Relaxed surfaces of CuGa3As2Te2 (P-4m2)

Miller indices refer to the conventional cell with roughly a = 4.2 Å, c = 11.9 Å. A slab's termination, or an adsorbate's site, needn't be the most stable one. Unless it was free, the lattice is the bulk crystal's, which may come from another functional.

A (114) slab (18 As, 9 Cu, 27 Ga and 18 Te atoms), relaxed in r2SCAN+rVV10 with the first 24 atoms held:
72
Lattice="5.7459 0 0 0 16.3757 0 0 0 30.888" pbc="T T F"
As 4.309 12.437 13.337
Ga 2.873 14.415 13.27
Te 4.309 0.195 13.377
Cu 2.873 2.263 13.397
Te 4.309 4.33 13.417
Ga 2.873 10.451 13.397
Ga 2.873 6.486 13.524
As 4.309 8.464 13.457
Ga 0 12.399 15.317
Cu 0 0.247 15.444
Ga 0 8.434 15.444
As 1.436 10.42 15.384
Te 1.436 14.555 15.424
Te 1.436 2.314 15.464
As 1.436 6.448 15.504
Ga 0 4.469 15.571
As 4.309 8.404 17.431
Ga 2.873 10.383 17.364
Te 4.309 0.298 17.511
Ga 2.873 6.418 17.491
Te 4.309 12.539 17.471
Cu 2.873 14.606 17.491
Ga 2.873 2.453 17.618
As 4.309 4.432 17.551
Te 1.509 6.277 6.651
As 1.603 2.1 6.975
Te 1.641 10.501 7.015
As 1.627 14.532 7.072
Ga 0.475 4.157 7.589
Ga 0.414 0.147 7.721
Cu 0.549 8.324 7.675
Ga 0.37 12.624 7.775
Cu 2.623 6.388 8.951
Ga 2.876 2.103 9.081
Te 4.224 4.359 9.237
Te 4.327 8.311 9.206
Ga 2.869 14.476 9.217
As 4.301 0.105 9.261
Ga 2.891 10.48 9.339
As 4.315 12.486 9.375
Ga 0.031 0.07 11.234
Te 1.443 2.267 11.309
Cu 5.707 4.325 11.295
Te 1.474 6.356 11.276
As 1.468 14.453 11.265
Ga 5.715 8.479 11.437
As 1.45 10.455 11.361
Ga 0.029 12.463 11.368
Ga 0.029 4.406 19.52
As 1.45 6.414 19.527
Ga 5.715 8.39 19.451
As 1.468 2.416 19.623
Te 1.474 10.513 19.612
Cu 5.707 12.544 19.593
Te 1.443 14.602 19.579
Ga 0.031 0.423 19.654
As 4.315 4.383 21.513
Ga 2.891 6.389 21.549
As 4.301 0.388 21.627
Ga 2.869 2.392 21.671
Te 4.327 8.558 21.682
Te 4.224 12.51 21.651
Ga 2.876 14.766 21.807
Cu 2.623 10.481 21.937
Ga 0.37 4.245 23.113
Ga 0.414 0.346 23.167
Cu 0.549 8.545 23.213
Ga 0.475 12.711 23.299
As 1.627 2.337 23.816
Te 1.641 6.368 23.873
As 1.603 14.768 23.913
Te 1.509 10.592 24.237
